Relaxed crystal structures

KZn(BH4)Cl2 (P21/m), relaxed in r2SCAN+rVV10:
{"group": "P2_1/m", "cell": {"a": 6.366, "b": 5.822, "c": 8.11, "beta": 102.93}, "sites": [["K", "2e", 0.0272, 0.25, 0.2751], ["Zn", "2e", 0.4875, 0.25, 0.6735], ["B", "2e", 0.7158, 0.25, 0.9182], ["H", "2e", 0.6408, 0.25, 0.0419], ["H", "2e", 0.9089, 0.25, 0.9375], ["H", "4f", 0.3495, 0.5703, 0.1625], ["Cl", "2e", 0.1382, 0.25, 0.6696], ["Cl", "2e", 0.5682, 0.25, 0.418]]}

KBH4 (P42/nmc), relaxed in r2SCAN+rVV10:
{"group": "P4_2/nmc", "origin": 1, "cell": {"a": 4.632, "c": 6.496}, "sites": [["K", "2a", 0, 0, 0], ["B", "2b", 0, 0, 0.5], ["H", "8g", 0, 0.2159, 0.6087]]}

KAlH4 (I41/a), relaxed in r2SCAN+rVV10:
{"group": "I4_1/a", "origin": 2, "cell": {"a": 5.305, "c": 12.445}, "sites": [["K", "4a", 0, 0.25, 0.125], ["Al", "4b", 0, 0.25, 0.625], ["H", "16f", 0.2341, 0.347, 0.5517]]}

KMgH2F (P4/mmm), relaxed in r2SCAN+rVV10:
{"group": "P4/mmm", "cell": {"a": 3.939, "c": 4.027}, "sites": [["K", "1d", 0.5, 0.5, 0.5], ["Mg", "1a", 0, 0, 0], ["F", "1b", 0, 0, 0.5], ["H", "2f", 0, 0.5, 0]]}

K2MgH2F2 (I4/mmm), relaxed in r2SCAN+rVV10:
{"group": "I4/mmm", "cell": {"a": 4.01, "c": 13.295}, "sites": [["K", "4e", 0, 0, 0.3571], ["Mg", "2a", 0, 0, 0], ["F", "4c", 0, 0.5, 0], ["H", "4e", 0, 0, 0.1499]]}

KAlH2F2 (P4/mbm), relaxed in r2SCAN+rVV10:
{"group": "P4/mbm", "cell": {"a": 5.126, "c": 5.621}, "sites": [["K", "2c", 0, 0.5, 0.5], ["Al", "2a", 0, 0, 0], ["F", "4g", 0.308, 0.808, 0], ["H", "4e", 0, 0, 0.2945]]}

K2Mg2H3F3 (R-3m), relaxed in r2SCAN+rVV10:
{"group": "R-3m", "cell": {"a": 5.609, "c": 13.77}, "sites": [["K", "3a", 0, 0, 0], ["K", "3b", 0, 0, 0.5], ["Mg", "6c", 0, 0, 0.2508], ["H", "9e", 0.5, 0, 0], ["F", "9d", 0.5, 0, 0.5]]}

KNaMg2H3F3 (R-3m), relaxed in r2SCAN+rVV10:
{"group": "R-3m", "cell": {"a": 5.523, "c": 13.607}, "sites": [["Na", "3a", 0, 0, 0], ["K", "3b", 0, 0, 0.5], ["Mg", "6c", 0, 0, 0.2515], ["H", "9e", 0.5, 0, 0], ["F", "9d", 0.5, 0, 0.5]]}

K2LiAlH3F3 (R3m), relaxed in r2SCAN:
{"group": "R3m", "cell": {"a": 5.523, "c": 13.611}, "sites": [["K", "3a", 0, 0, 0], ["K", "3a", 0, 0, 0.4977], ["Al", "3a", 0, 0, 0.2521], ["Li", "3a", 0, 0, 0.7649], ["H", "9b", 0.1501, -0.1501, 0.3231], ["F", "9b", -0.156, 0.156, 0.1698]]}

K2LiAlH3F3 (R3m), relaxed in r2SCAN+rVV10:
{"group": "R3m", "cell": {"a": 5.489, "c": 13.514}, "sites": [["K", "3a", 0, 0, 0], ["K", "3a", 0, 0, 0.498], ["Al", "3a", 0, 0, 0.2525], ["Li", "3a", 0, 0, 0.7633], ["H", "9b", 0.151, -0.151, 0.3241], ["F", "9b", -0.1565, 0.1565, 0.1699]]}

KNaMg2H3F3 (R32), relaxed in r2SCAN:
{"group": "R32", "cell": {"a": 5.543, "c": 13.652}, "sites": [["Na", "3a", 0, 0, 0], ["K", "3b", 0, 0, 0.5], ["Mg", "6c", 0, 0, 0.2513], ["H", "9d", 0.4654, 0, 0], ["F", "9e", 0.5167, 0, 0.5]]}

K2LiAlH3F3 (R-3m), relaxed in r2SCAN+rVV10:
{"group": "R-3m", "cell": {"a": 5.526, "c": 27.247}, "sites": [["K", "6c", 0, 0, 0.1279], ["K", "6c", 0, 0, 0.2844], ["Li", "6c", 0, 0, 0.4059], ["Al", "3a", 0, 0, 0], ["Al", "3b", 0, 0, 0.5], ["H", "18h", 0.1463, -0.1463, 0.4614], ["F", "18h", 0.1778, -0.1778, 0.6286]]}
